Relaxed point defects in Nb9PO25 (I-4)

Each is one defect in a periodic cell, named by the atoms that it adds and removes. Nearby atoms may have rearranged, and its site needn't be the most stable one. Unless it was free, the lattice is the bulk crystal's, which may come from another functional.

One interstitial Nb atom (Nb28O75P3, charge +4, atomic moments summing to 0.9 μB), loosely relaxed in r2SCAN:
106
Lattice="0 0 -11.4697 7.8355 -7.8355 -5.7348 -7.8355 -7.8355 -5.7348" pbc="T T T"
Nb 0.041 -15.532 -19.214
O -0.847 -13.873 -19.244
Nb -1.718 -12.181 -19.165
O 0.16 -11.333 -19.158
Nb 1.751 -10.505 -19.073
O 2.766 -12.195 -19.025
O -4.341 -10.666 -17.399
O -1.747 -11.723 -17.252
O -0.831 -8.777 -17.256
Nb -2.706 -9.599 -17.198
O -3.577 -8.024 -17.152
O 2.265 -10.249 -17.132
Nb 4.407 -9.59 -17.128
O 5.975 -8.651 -17.117
O 3.39 -7.748 -17.014
Nb 0.087 -15.552 -15.251
O -0.87 -13.9 -15.313
Nb -1.74 -12.206 -15.324
O 2.653 -12.248 -15.3
O 0.113 -11.249 -15.285
Nb 1.728 -10.478 -15.271
O -2.456 -10.117 -15.336
O -3.81 -6.044 -15.267
O 2.289 -5.563 -15.333
O 4.008 -9.806 -15.161
O 1.09 -8.548 -15.167
O -0.782 -6.81 -15.18
P 0.082 -7.756 -14.326
O -0.808 -8.766 -13.605
O -4.423 -10.452 -13.507
O 4.365 -5.067 -13.522
O 1.627 -3.996 -13.497
O -1.838 -11.717 -13.41
Nb -2.642 -9.559 -13.369
O 3.536 -7.699 -13.416
O -5.994 -7.005 -13.402
O 0.841 -6.854 -13.367
Nb 2.704 -6.036 -13.39
O -2.201 -5.405 -13.371
O 2.289 -10.344 -13.341
Nb 4.349 -9.447 -13.286
O -3.432 -7.948 -13.342
Nb -4.354 -6.09 -13.349
O 6.084 -8.684 -13.024
Nb 1.719 -3.427 -11.561
O 0.874 -1.816 -11.564
O -0.837 -13.901 -11.483
Nb -1.741 -12.271 -11.497
O 0.099 -11.306 -11.544
Nb 1.728 -10.549 -11.468
O -2.454 -10.073 -11.501
O 2.464 -5.578 -11.53
Nb -1.735 -5.178 -11.492
O -0.116 -4.423 -11.486
O -2.74 -3.486 -11.469
O 3.755 -9.609 -11.414
O 0.998 -8.648 -11.4
O -3.844 -6.075 -11.431
O 2.707 -12.229 -11.275
O -1.036 -7.077 -11.272
P 0.036 -7.863 -10.514
O 6.087 -9.017 -10.068
O 0.858 -6.883 -9.675
O 4.366 -5.036 -9.67
O -1.788 -11.681 -9.613
O -4.395 -10.501 -9.554
O -0.706 -8.897 -9.649
Nb 2.703 -6.073 -9.586
O 1.804 -3.933 -9.637
O 0.006 -0.309 -9.555
O 2.248 -10.206 -9.49
Nb 4.276 -9.569 -9.486
Nb -2.589 -9.535 -9.549
O -3.383 -7.924 -9.469
O 3.64 -7.624 -9.503
Nb -4.363 -6.064 -9.534
O -2.32 -5.245 -9.474
O -5.989 -7.078 -9.433
O -0.04 -4.558 -7.786
O -2.373 -10.079 -7.687
O 2.492 -5.549 -7.703
Nb 1.805 -3.519 -7.721
O 3.874 -9.53 -7.577
O -1.076 -7.086 -7.576
O -3.915 -5.907 -7.603
Nb -1.709 -5.184 -7.627
O 0.962 -8.639 -7.5
O 0.625 -2.044 -7.225
O -2.152 -3.254 -6.899
P -0.045 -7.827 -6.691
O 0.737 -6.758 -5.93
Nb 7.791 -7.869 -5.773
O -6.105 -7.006 -5.824
O 4.359 -5.149 -5.76
O 1.872 -4.011 -5.789
Nb -0.799 -2.189 -5.787
O 0.01 -0.151 -5.753
Nb -4.459 -6.146 -5.733
Nb 2.649 -6.121 -5.714
O -2.335 -5.603 -5.723
O -0.558 -3.921 -4.659
O 0.744 -1.878 -4.196
Nb -1.859 -5.14 -3.919
Nb 1.804 -3.43 -3.911
O -2.911 -3.498 -3.661
O -0.223 -0.294 -1.98

One interstitial P atom (Nb27O75P4, charge +5), loosely relaxed in r2SCAN:
106
Lattice="0 0 -11.4697 7.8355 -7.8355 -5.7348 -7.8355 -7.8355 -5.7348" pbc="T T T"
Nb -0.063 -15.44 -19.265
O 0.099 -11.206 -19.215
O -0.735 -13.734 -19.145
O 2.648 -12.243 -19.085
Nb -1.827 -12.129 -19.145
O -4.341 -10.599 -17.277
Nb 4.433 -9.603 -17.255
O -0.766 -8.843 -17.338
O -1.769 -11.678 -17.235
O 2.294 -10.262 -17.242
Nb -2.673 -9.546 -17.207
O -3.476 -7.951 -17.207
O 6.028 -8.668 -17.052
O 0.108 -11.204 -15.372
Nb 1.735 -10.437 -15.377
O 2.662 -12.22 -15.294
Nb -1.762 -12.085 -15.297
O -2.476 -10.076 -15.307
O 3.877 -9.661 -15.299
O -7.638 -7.845 -15.321
O -4.006 -6.144 -15.281
O 2.417 -5.54 -15.267
O 1.03 -8.56 -15.174
O -1.034 -7.083 -15.202
Nb 0.25 -15.284 -15.057
O -0.726 -13.718 -15.065
P -0.025 -7.838 -14.326
O -0.794 -8.868 -13.498
O 6.03 -8.551 -13.464
O 0.716 -6.793 -13.477
O -1.897 -11.669 -13.391
O -4.587 -10.361 -13.427
O 2.246 -10.309 -13.434
Nb 4.443 -9.549 -13.441
O 3.4 -7.726 -13.368
Nb -4.47 -6.136 -13.374
O -2.292 -5.49 -13.363
O 4.368 -5.135 -13.424
O 1.766 -3.955 -13.366
Nb -2.716 -9.557 -13.339
O -3.415 -7.923 -13.312
Nb 2.619 -6.13 -13.298
O -6.028 -7.191 -13.149
O -0.834 -13.913 -11.579
O 0.074 -11.28 -11.574
Nb 1.717 -10.516 -11.6
Nb -1.727 -12.276 -11.491
O -2.509 -10.093 -11.483
O 3.739 -9.613 -11.541
O -3.896 -6.046 -11.455
Nb -1.711 -5.192 -11.533
O -0.099 -4.411 -11.548
O -2.723 -3.501 -11.456
O 2.682 -12.214 -11.379
O 1.023 -8.627 -11.399
O 2.458 -5.62 -11.438
Nb 1.749 -3.424 -11.408
O 0.86 -1.812 -11.426
O 7.6 -7.837 -11.278
O -0.978 -7.061 -11.269
P 0.054 -7.87 -10.486
Nb 4.31 -9.747 -9.681
O -0.717 -8.907 -9.654
O 4.402 -5.07 -9.653
O -1.829 -11.717 -9.609
O 2.33 -10.23 -9.58
Nb -2.644 -9.528 -9.578
O -3.391 -7.916 -9.562
O 3.815 -7.684 -9.565
O 0.917 -6.924 -9.634
Nb -4.238 -5.961 -9.556
O -4.464 -10.475 -9.545
Nb 2.793 -6.178 -9.542
O -2.257 -5.358 -9.533
O 1.784 -3.957 -9.536
O -5.828 -7.066 -9.149
Nb 1.729 -10.493 -7.691
O -2.45 -10.091 -7.691
O 4.004 -9.561 -7.704
O 2.488 -5.528 -7.666
O -0.135 -4.364 -7.726
O -1.001 -7.056 -7.565
O -3.806 -5.974 -7.6
Nb -1.759 -5.173 -7.613
Nb 1.731 -3.584 -7.597
O -2.678 -3.427 -7.569
O 1.067 -8.578 -7.523
O 0.393 -1.952 -6.83
P 0.015 -7.821 -6.704
O -6.097 -7.016 -6.06
O 0.764 -6.778 -5.859
O 4.351 -5.121 -5.77
O 3.433 -7.746 -5.676
Nb -4.486 -6.123 -5.748
Nb 2.683 -6.13 -5.684
O -2.27 -5.402 -5.68
O 1.784 -4.046 -5.714
P -0.237 -1.58 -5.484
O -1.613 -1.969 -5.082
O 0.749 -1.792 -4.303
Nb -1.755 -5.215 -3.826
O -0.209 -4.285 -3.814
Nb 1.791 -3.559 -3.769
O -2.944 -3.616 -3.635
O -0.32 -0.422 -2.04
Nb -0.032 -0.049 -0.075

O in place of one Nb atom (Nb26O76P3, charge +1), loosely relaxed in r2SCAN:
105
Lattice="0 0 -11.4697 7.8355 -7.8355 -5.7348 -7.8355 -7.8355 -5.7348" pbc="T T T"
O 0.2 -11.248 -19.212
O -0.803 -13.863 -19.064
Nb -1.494 -12.179 -19.139
O 2.73 -12.188 -19.127
O -1.803 -11.738 -17.262
O -4.41 -10.606 -17.343
O -0.802 -8.878 -17.257
O 2.245 -10.304 -17.198
Nb -2.734 -9.612 -17.215
O -3.486 -8.002 -17.174
Nb 4.395 -9.42 -17.14
O 5.978 -8.483 -17.14
O 3.257 -7.717 -17.083
O 0.061 -11.203 -15.406
Nb 1.775 -10.6 -15.408
O -0.812 -13.847 -15.341
Nb -1.704 -12.255 -15.32
O -2.519 -10.109 -15.327
O -7.612 -7.696 -15.307
O 3.747 -9.637 -15.215
O -3.823 -6.117 -15.201
O 2.237 -5.662 -15.233
O 2.644 -12.261 -15.111
O 1.124 -8.636 -15.016
O -0.796 -6.991 -14.887
P 0.007 -8.051 -14.191
O 6.107 -8.679 -13.762
O 4.454 -5.017 -13.574
O -0.795 -9.103 -13.485
Nb -7.737 -7.824 -13.488
O -1.812 -11.779 -13.396
O -4.433 -10.65 -13.369
Nb -2.797 -9.66 -13.39
Nb 4.537 -9.477 -13.386
O 3.499 -7.671 -13.35
Nb 2.902 -5.957 -13.352
O 1.76 -3.985 -13.389
O -3.422 -7.98 -13.292
Nb -4.398 -6.074 -13.315
O -2.295 -5.337 -13.302
O 2.267 -10.282 -13.213
O -5.98 -7.042 -13.149
O 0.764 -7.202 -12.973
O 0.6 -11.504 -12.506
O 1.599 -10.851 -12.15
O 0.965 -8.133 -11.839
Nb 0.025 -15.594 -11.588
O -0.803 -13.764 -11.455
Nb -1.913 -12.309 -11.481
O -2.408 -10.18 -11.521
O 4.376 -9.357 -11.463
O 7.545 -7.967 -11.496
O 2.474 -5.556 -11.49
O -0.132 -4.429 -11.5
Nb 1.655 -3.409 -11.464
O 0.767 -1.791 -11.474
O 2.995 -12.116 -11.393
O -3.898 -5.955 -11.398
Nb -1.843 -5.038 -11.424
O -1.226 -7.009 -11.335
O -2.717 -3.341 -11.3
P -0.089 -7.697 -10.629
O -0.569 -8.962 -9.963
Nb 7.678 -7.911 -9.658
O -6.027 -7.098 -9.703
O 0.744 -6.793 -9.744
O -1.65 -11.684 -9.635
O -4.317 -10.587 -9.612
Nb -2.597 -9.627 -9.582
Nb 4.349 -9.588 -9.609
O -3.343 -7.981 -9.584
O 4.347 -5.062 -9.602
O 1.751 -3.941 -9.564
O 2.368 -10.098 -9.537
O 3.471 -7.669 -9.487
Nb -4.464 -6.225 -9.507
Nb 2.687 -6.063 -9.53
O -2.275 -5.385 -9.498
O 6.003 -8.676 -9.191
Nb 1.862 -10.397 -7.783
O -2.341 -10.05 -7.715
O -7.664 -7.668 -7.67
O -1.119 -7.16 -7.591
O -3.884 -6.111 -7.616
O 2.379 -5.619 -7.634
Nb -1.84 -5.186 -7.628
O -0.153 -4.486 -7.64
O -2.73 -3.468 -7.557
Nb 1.61 -3.488 -7.633
O 0.791 -1.852 -7.61
O 3.879 -9.584 -7.532
O 0.981 -8.583 -7.507
P -0.108 -7.871 -6.7
O 0.597 -6.795 -5.842
O -6.043 -6.859 -5.705
Nb 2.444 -6.11 -5.666
Nb -4.403 -6.03 -5.652
O -2.201 -5.5 -5.651
O 4.268 -5.209 -5.667
O 1.756 -3.998 -5.707
Nb -1.755 -5.15 -3.782
O -0.157 -4.323 -3.838
O -2.747 -3.484 -3.751
Nb 1.732 -3.399 -3.795
O 0.86 -1.801 -3.777

O in place of one Nb atom (Nb26O76P3, charge -1), loosely relaxed in r2SCAN:
105
Lattice="0 0 -11.4697 7.8355 -7.8355 -5.7348 -7.8355 -7.8355 -5.7348" pbc="T T T"
O -0.843 -13.87 -19.238
O 0.129 -11.286 -19.169
Nb -1.75 -12.251 -19.125
Nb 1.766 -10.551 -19.146
O 2.741 -12.188 -18.979
O -0.718 -8.904 -17.325
O -1.723 -11.824 -17.225
O -4.3 -10.688 -17.227
O 2.251 -10.221 -17.172
Nb 4.306 -9.605 -17.184
Nb -2.675 -9.509 -17.193
O 6.031 -8.737 -17.161
O -3.53 -8.01 -17.176
O -7.366 -7.608 -15.438
Nb -1.735 -12.255 -15.306
O 2.742 -12.194 -15.252
O 0.126 -11.287 -15.315
Nb 1.764 -10.549 -15.281
O -2.428 -10.118 -15.302
O 3.845 -9.586 -15.25
O 2.402 -5.616 -15.298
Nb -1.882 -5.29 -15.332
O -0.835 -13.863 -15.232
O -1.048 -7.142 -15.15
O 1.041 -8.622 -15.125
O -3.798 -6.016 -15.112
P -0.016 -7.886 -14.296
O 6.082 -8.636 -13.634
Nb -7.721 -7.758 -13.6
O 0.737 -6.831 -13.466
O -1.742 -11.731 -13.387
O -4.4 -10.625 -13.386
Nb -2.721 -9.656 -13.371
Nb 4.492 -9.53 -13.389
O -0.757 -8.914 -13.444
O 4.353 -5.128 -13.445
O 1.802 -3.959 -13.378
O 2.279 -10.319 -13.317
O -3.449 -8.009 -13.279
O 3.425 -7.715 -13.278
Nb -4.333 -6.129 -13.324
Nb 2.63 -6.094 -13.339
O -2.21 -5.41 -13.284
O -6 -7.002 -13.172
O 1.57 -13.709 -12.003
O 7.739 -7.839 -11.553
Nb -1.725 -12.253 -11.476
Nb 1.728 -10.329 -11.477
O -2.386 -10.144 -11.492
O 3.927 -9.63 -11.45
O 2.393 -5.594 -11.473
Nb -1.712 -5.164 -11.458
O -0.127 -4.285 -11.472
Nb 1.772 -3.403 -11.465
O -0.877 -13.9 -11.437
O 3.053 -12.236 -11.374
O 0.242 -11.329 -11.449
O -1.039 -7.076 -11.354
O -3.773 -6.005 -11.412
O -2.764 -3.438 -11.396
O 0.993 -1.713 -11.448
O 1.008 -8.543 -11.324
P -0.072 -7.826 -10.447
O -0.793 -8.893 -9.661
Nb -7.786 -7.79 -9.726
O -1.776 -11.719 -9.583
O -4.438 -10.634 -9.625
O 2.301 -10.368 -9.574
Nb -2.793 -9.693 -9.552
O -3.471 -8.016 -9.599
O -6.018 -6.998 -9.637
O 0.714 -6.798 -9.636
O -2.21 -5.402 -9.552
O 4.359 -5.136 -9.59
O 1.797 -3.966 -9.564
Nb 4.469 -9.563 -9.533
O 6.029 -8.614 -9.454
O 3.379 -7.737 -9.55
Nb -4.338 -6.144 -9.493
Nb 2.642 -6.094 -9.522
O -2.449 -10.125 -7.669
O -3.765 -6.046 -7.719
O 2.413 -5.604 -7.653
O -0.15 -4.423 -7.737
Nb 1.618 -3.451 -7.657
O 0.794 -1.806 -7.72
O 3.86 -9.594 -7.625
O 1.063 -8.615 -7.556
O -7.662 -7.779 -7.634
Nb -1.818 -5.24 -7.625
O -2.704 -3.443 -7.584
O -1.003 -7.114 -7.54
P 0.027 -7.873 -6.704
Nb 7.698 -7.924 -5.847
O 0.787 -6.856 -5.84
O -5.114 -5.647 -5.8
O 4.358 -5.061 -5.786
O 3.513 -7.66 -5.691
Nb 2.652 -6.074 -5.699
O -2.029 -5.385 -5.705
O 1.701 -3.984 -5.743
Nb 1.533 -3.492 -3.813
O 0.763 -1.824 -3.826
O -0.171 -4.458 -3.712
O -2.684 -3.453 -3.737

O in place of one Nb atom (Nb26O76P3, charge -3), loosely relaxed in r2SCAN:
105
Lattice="0 0 -11.4697 7.8355 -7.8355 -5.7348 -7.8355 -7.8355 -5.7348" pbc="T T T"
O -0.775 -13.827 -19.218
O 0.159 -11.249 -19.164
Nb -1.709 -12.229 -19.134
Nb 1.799 -10.502 -19.136
O 2.765 -12.179 -19.013
O -0.682 -8.891 -17.336
O -1.699 -11.819 -17.23
O -4.271 -10.671 -17.238
O 2.284 -10.206 -17.183
Nb -2.639 -9.509 -17.207
Nb 4.466 -9.529 -17.181
O 6.062 -8.627 -17.152
O -3.448 -7.99 -17.185
O -7.705 -7.88 -15.365
Nb -1.724 -12.246 -15.312
O 2.767 -12.188 -15.274
O 0.156 -11.281 -15.328
Nb 1.797 -10.53 -15.317
O -2.4 -10.114 -15.318
O 3.888 -9.576 -15.268
O 2.414 -5.615 -15.303
O -0.814 -13.856 -15.198
O -1.006 -7.102 -15.172
O 1.05 -8.609 -15.142
O -3.73 -6.039 -15.135
P 0.006 -7.864 -14.31
O -0.768 -8.883 -13.479
O 6.034 -8.608 -13.472
Nb -7.746 -7.772 -13.517
O 0.762 -6.826 -13.467
O 4.402 -5.143 -13.452
O -1.761 -11.717 -13.405
O -4.39 -10.624 -13.428
O 2.295 -10.286 -13.356
Nb -2.712 -9.641 -13.384
Nb 4.469 -9.545 -13.382
Nb 2.661 -6.084 -13.357
O 1.849 -3.953 -13.387
O -3.46 -8.008 -13.314
O 3.427 -7.712 -13.296
O -5.989 -6.999 -13.299
Nb -4.322 -6.098 -13.337
O -2.198 -5.413 -13.286
O -0.939 -13.902 -11.51
Nb -1.683 -12.238 -11.491
O 0.133 -11.269 -11.504
Nb 1.788 -10.514 -11.497
O -2.428 -10.111 -11.505
O 3.892 -9.68 -11.458
O 7.728 -7.861 -11.528
O 2.441 -5.6 -11.486
Nb -1.693 -5.16 -11.475
O -0.069 -4.347 -11.488
Nb 1.797 -3.405 -11.478
O 1.018 -1.741 -11.466
O 2.553 -12.357 -11.421
O -1.016 -7.09 -11.367
O -3.795 -6.031 -11.425
O -2.686 -3.432 -11.391
O 0.999 -8.639 -11.331
O 1.769 -13.363 -10.769
P -0.044 -7.88 -10.492
O -0.815 -8.882 -9.657
Nb -7.751 -7.775 -9.689
O 0.751 -6.837 -9.679
O -1.767 -11.724 -9.595
O -4.421 -10.66 -9.611
Nb -2.812 -9.693 -9.563
O 6.017 -8.632 -9.593
O -3.513 -8.022 -9.583
O 3.422 -7.717 -9.559
O -2.204 -5.427 -9.578
O 4.382 -5.133 -9.608
O 1.829 -3.969 -9.579
O 2.285 -10.273 -9.538
Nb 4.461 -9.559 -9.543
O -6.026 -6.973 -9.542
Nb -4.308 -6.121 -9.451
Nb 2.637 -6.099 -9.538
O -0.131 -4.419 -7.816
O -2.419 -10.124 -7.676
O -3.727 -6.029 -7.708
O 2.424 -5.609 -7.672
Nb -1.805 -5.23 -7.653
Nb 1.634 -3.456 -7.663
O 3.924 -9.583 -7.619
O 1.095 -8.572 -7.556
O -2.679 -3.444 -7.621
O 0.824 -1.815 -7.63
O -0.98 -7.098 -7.545
P 0.056 -7.841 -6.699
O -6.193 -6.597 -5.978
Nb -7.752 -7.801 -5.891
O 0.797 -6.818 -5.84
O 4.339 -5.02 -5.798
O 1.694 -4.006 -5.758
O 3.493 -7.668 -5.702
Nb 2.704 -6.052 -5.712
O -1.932 -5.315 -5.728
Nb -1.917 -5.281 -3.884
O 0.842 -1.815 -3.944
O -2.708 -3.467 -3.756
Nb 1.503 -3.518 -3.829
O -0.177 -4.413 -3.646
O -0.023 -0.252 -1.981

O in place of one Nb atom (Nb26O76P3, charge -5), loosely relaxed in r2SCAN:
105
Lattice="0 0 -11.4697 7.8355 -7.8355 -5.7348 -7.8355 -7.8355 -5.7348" pbc="T T T"
O -0.827 -13.823 -19.204
Nb -1.752 -12.243 -19.152
O 0.137 -11.28 -19.183
Nb 1.769 -10.511 -19.115
O 2.761 -12.188 -19.002
O -0.723 -8.903 -17.364
O -4.311 -10.662 -17.252
O -1.721 -11.805 -17.244
O 2.178 -10.221 -17.172
Nb -2.667 -9.533 -17.22
Nb 4.482 -9.542 -17.177
O 6.056 -8.741 -17.189
O -3.401 -7.965 -17.19
Nb -1.741 -12.246 -15.334
O 0.136 -11.275 -15.299
Nb 1.752 -10.467 -15.296
O -2.455 -10.123 -15.329
O 3.822 -9.523 -15.279
O 2.351 -5.607 -15.317
O -0.827 -13.831 -15.23
O 2.752 -12.176 -15.245
O -1.077 -7.028 -15.202
O -3.787 -6.093 -15.161
O 0.945 -8.595 -15.137
P -0.116 -7.828 -14.32
O -0.896 -8.835 -13.502
O 0.696 -6.81 -13.483
O 4.352 -5.154 -13.47
O -1.772 -11.716 -13.411
O -4.482 -10.668 -13.414
Nb -2.883 -9.715 -13.394
Nb 4.423 -9.5 -13.386
O 5.968 -8.561 -13.387
Nb -7.768 -7.795 -13.391
Nb 2.589 -6.075 -13.368
O 1.836 -3.957 -13.385
O 2.264 -10.27 -13.348
O -3.585 -8.04 -13.311
O 3.351 -7.705 -13.326
O -6.041 -6.942 -13.31
Nb -4.333 -6.117 -13.34
O -2.244 -5.45 -13.302
O -1.001 -13.926 -11.502
Nb -1.71 -12.255 -11.51
O 0.282 -11.524 -11.482
Nb 1.88 -10.649 -11.462
O -2.426 -10.132 -11.519
O 7.668 -7.782 -11.469
O 2.412 -5.612 -11.494
O -0.112 -4.376 -11.474
Nb 1.747 -3.404 -11.485
O 0.969 -1.762 -11.466
O 3.089 -12.19 -11.435
O 3.959 -9.632 -11.437
O 1 -8.758 -11.358
O -0.993 -7.125 -11.368
O -3.816 -6.085 -11.428
Nb -1.735 -5.199 -11.438
O -2.763 -3.501 -11.401
P -0.033 -7.969 -10.525
O -0.832 -8.934 -9.677
O 0.782 -6.926 -9.714
O -1.789 -11.737 -9.613
O -4.473 -10.668 -9.644
Nb -2.875 -9.712 -9.593
O -3.547 -8.032 -9.589
O -6.014 -6.95 -9.593
O 4.359 -5.136 -9.61
O 1.822 -3.977 -9.596
O 2.287 -10.298 -9.522
Nb 4.444 -9.505 -9.499
O 6.01 -8.613 -9.54
Nb -7.739 -7.793 -9.546
O 3.424 -7.695 -9.541
Nb -4.319 -6.082 -9.512
Nb 2.606 -6.086 -9.55
O -2.248 -5.442 -9.533
O -0.036 -0.05 -9.54
O -0.258 -4.383 -7.952
O -2.688 -3.388 -7.823
O -2.467 -10.128 -7.698
O -3.767 -6.123 -7.687
O 2.359 -5.612 -7.68
Nb 1.381 -3.566 -7.681
O 3.84 -9.533 -7.599
O 1.013 -8.6 -7.612
O 0.789 -1.808 -7.58
O -1.042 -7.064 -7.538
Nb -2.078 -5.212 -7.413
P -0.002 -7.845 -6.741
O 0.821 -6.898 -5.869
O 4.301 -5.005 -5.817
O 1.565 -4.043 -5.757
Nb -7.552 -7.679 -5.736
O 3.498 -7.649 -5.696
O -6.076 -6.754 -5.739
Nb 2.669 -6.058 -5.723
O -1.206 -5.198 -5.698
O -3.351 -4.563 -5.696
Nb -2.077 -5.206 -3.985
O 0.819 -1.797 -3.927
Nb 1.39 -3.56 -3.827
O -0.258 -4.342 -3.506
O -2.699 -3.409 -3.541
O -0.036 -0.07 -1.933

O in place of one Nb atom (Nb26O76P3, charge -2, atomic moments summing to 0.9 μB), loosely relaxed in r2SCAN:
105
Lattice="0 0 -11.4697 7.8355 -7.8355 -5.7348 -7.8355 -7.8355 -5.7348" pbc="T T T"
O -0.818 -13.842 -19.243
O 0.144 -11.259 -19.162
Nb -1.728 -12.227 -19.127
Nb 1.783 -10.518 -19.138
O 2.757 -12.176 -18.998
O -0.706 -8.886 -17.328
O -1.715 -11.807 -17.23
O -4.295 -10.663 -17.227
O 2.284 -10.206 -17.176
Nb 4.389 -9.583 -17.179
Nb -2.658 -9.501 -17.202
O -3.495 -7.985 -17.178
O 6.071 -8.693 -17.089
O -7.372 -7.628 -15.399
Nb -1.729 -12.244 -15.316
O 2.765 -12.181 -15.254
O 0.143 -11.281 -15.322
Nb 1.785 -10.539 -15.297
O -2.417 -10.102 -15.311
O 3.862 -9.573 -15.26
O 2.401 -5.611 -15.299
O -0.845 -13.861 -15.222
O 1.046 -8.607 -15.151
O -1.024 -7.115 -15.16
O -3.767 -6.041 -15.115
P 0.003 -7.872 -14.31
O 6.076 -8.618 -13.608
Nb -7.741 -7.762 -13.563
O -0.755 -8.899 -13.471
O 0.76 -6.834 -13.466
O 4.375 -5.119 -13.452
O -1.75 -11.721 -13.399
O -4.398 -10.611 -13.406
Nb -2.707 -9.64 -13.378
Nb 4.485 -9.533 -13.389
O 1.825 -3.948 -13.378
O 2.29 -10.267 -13.34
O -3.442 -7.999 -13.291
O 3.447 -7.699 -13.273
Nb -4.342 -6.111 -13.299
Nb 2.653 -6.081 -13.345
O -2.202 -5.406 -13.283
O -5.99 -6.996 -13.171
O 7.736 -7.818 -11.551
O 2.754 -12.341 -11.489
Nb -1.729 -12.239 -11.486
O 0.203 -11.346 -11.492
Nb 1.774 -10.464 -11.486
O -2.398 -10.12 -11.503
O 3.925 -9.675 -11.458
O 2.41 -5.586 -11.479
Nb -1.689 -5.192 -11.469
O -0.105 -4.301 -11.479
Nb 1.78 -3.398 -11.469
O -0.946 -13.903 -11.442
O -1.003 -7.094 -11.363
O -3.77 -6.008 -11.413
O -2.718 -3.435 -11.394
O 1.006 -1.704 -11.445
O 1.016 -8.629 -11.33
O 2.039 -13.414 -11.003
P -0.038 -7.881 -10.472
O -0.801 -8.898 -9.659
Nb -7.757 -7.777 -9.713
O 0.752 -6.843 -9.662
O -1.772 -11.707 -9.59
O -4.443 -10.638 -9.624
Nb -2.828 -9.699 -9.565
O -3.491 -8.011 -9.604
O 3.422 -7.719 -9.563
O -6.025 -6.977 -9.595
O -2.204 -5.409 -9.567
O 4.362 -5.115 -9.602
O 1.809 -3.965 -9.572
O 2.289 -10.307 -9.547
Nb 4.47 -9.558 -9.54
O 6.039 -8.641 -9.517
Nb -4.316 -6.132 -9.455
Nb 2.647 -6.093 -9.531
O -0.133 -4.422 -7.778
O -2.444 -10.112 -7.674
O -7.748 -7.867 -7.663
O -3.727 -6.051 -7.712
O 2.418 -5.604 -7.663
Nb 1.633 -3.446 -7.659
O 0.796 -1.806 -7.696
O 3.902 -9.579 -7.616
Nb -1.8 -5.232 -7.648
O -2.685 -3.434 -7.621
O 1.083 -8.586 -7.547
O -0.991 -7.105 -7.547
P 0.04 -7.852 -6.701
O -6.174 -6.376 -6.269
Nb 7.776 -7.868 -5.84
O 0.785 -6.827 -5.84
O 4.325 -5.011 -5.795
O 3.521 -7.652 -5.699
Nb 2.671 -6.065 -5.704
O -1.985 -5.339 -5.722
O 1.686 -3.986 -5.75
Nb -1.943 -5.3 -3.883
O 0.79 -1.81 -3.872
Nb 1.476 -3.516 -3.818
O -0.189 -4.429 -3.671
O -2.714 -3.469 -3.74

O in place of one Nb atom (Nb26O76P3, charge -4, atomic moments summing to 0.9 μB), loosely relaxed in r2SCAN:
105
Lattice="0 0 -11.4697 7.8355 -7.8355 -5.7348 -7.8355 -7.8355 -5.7348" pbc="T T T"
O -0.808 -13.821 -19.202
Nb -1.744 -12.244 -19.151
O 0.138 -11.273 -19.175
Nb 1.777 -10.528 -19.118
O 2.766 -12.198 -19.049
O -0.704 -8.914 -17.369
O -4.284 -10.667 -17.251
O -1.718 -11.806 -17.243
O 2.188 -10.249 -17.175
Nb -2.655 -9.525 -17.218
Nb 4.486 -9.51 -17.179
O 6.066 -8.724 -17.185
O -3.394 -7.962 -17.19
Nb -1.73 -12.245 -15.331
O 0.141 -11.285 -15.31
Nb 1.762 -10.492 -15.302
O -2.441 -10.118 -15.322
O 3.847 -9.551 -15.266
O 2.356 -5.617 -15.312
O -0.822 -13.832 -15.235
O 2.76 -12.184 -15.21
O -1.046 -7.061 -15.177
O -3.748 -6.129 -15.15
O 0.983 -8.606 -15.136
P -0.076 -7.858 -14.302
O -0.845 -8.872 -13.481
O 0.722 -6.833 -13.463
O 4.369 -5.166 -13.472
O -1.77 -11.72 -13.408
O -4.466 -10.656 -13.398
Nb -2.852 -9.712 -13.391
Nb 4.422 -9.51 -13.379
O 5.97 -8.575 -13.387
Nb -7.774 -7.792 -13.391
Nb 2.606 -6.075 -13.359
O 1.863 -3.952 -13.386
O 2.244 -10.253 -13.34
O -3.541 -8.036 -13.277
O 3.367 -7.711 -13.294
O -6.026 -6.972 -13.308
Nb -4.334 -6.136 -13.344
O -2.237 -5.441 -13.291
O -0.954 -13.901 -11.494
Nb -1.731 -12.261 -11.506
O 0.25 -11.431 -11.48
Nb 1.762 -10.454 -11.466
O -2.41 -10.137 -11.514
O 7.683 -7.793 -11.471
O 2.416 -5.605 -11.491
Nb -1.728 -5.131 -11.454
O -0.094 -4.343 -11.49
Nb 1.77 -3.387 -11.485
O 1.004 -1.739 -11.477
O 2.891 -12.248 -11.443
O 3.892 -9.677 -11.441
O 0.962 -8.653 -11.353
O -1.037 -7.081 -11.37
O -3.834 -6.046 -11.431
O -2.768 -3.48 -11.402
P -0.086 -7.879 -10.491
O -4.468 -10.672 -9.655
O -0.837 -8.897 -9.67
O 0.748 -6.858 -9.697
O -1.782 -11.729 -9.61
Nb -2.867 -9.714 -9.591
O 5.992 -8.608 -9.56
O -3.549 -8.037 -9.629
O 3.394 -7.708 -9.574
O -6.023 -6.958 -9.592
O -2.236 -5.433 -9.564
O 4.368 -5.147 -9.603
O 1.848 -3.958 -9.593
O 2.263 -10.278 -9.536
Nb 4.433 -9.516 -9.512
Nb -7.756 -7.794 -9.542
Nb -4.331 -6.105 -9.523
Nb 2.623 -6.073 -9.547
O -0.006 -0.045 -9.546
O -0.222 -4.411 -7.975
O -2.465 -10.126 -7.702
O -3.72 -6.159 -7.72
O 2.372 -5.615 -7.674
Nb 1.419 -3.547 -7.678
O -2.686 -3.419 -7.698
O 3.866 -9.554 -7.613
O 1.052 -8.596 -7.6
O -1.011 -7.087 -7.561
O 0.778 -1.82 -7.58
Nb -2.009 -5.249 -7.527
P 0.019 -7.858 -6.742
O 0.801 -6.883 -5.861
O -6.035 -6.747 -5.759
O 4.298 -5.018 -5.807
O 1.562 -4.045 -5.753
Nb -7.522 -7.665 -5.738
O 3.477 -7.661 -5.692
Nb 2.65 -6.064 -5.716
O -1.415 -5.246 -5.704
O -3.681 -4.686 -5.703
Nb -2.016 -5.245 -3.911
O 0.804 -1.81 -3.913
Nb 1.416 -3.549 -3.82
O -2.702 -3.434 -3.661
O -0.233 -4.381 -3.492
O -0.037 -0.065 -1.928
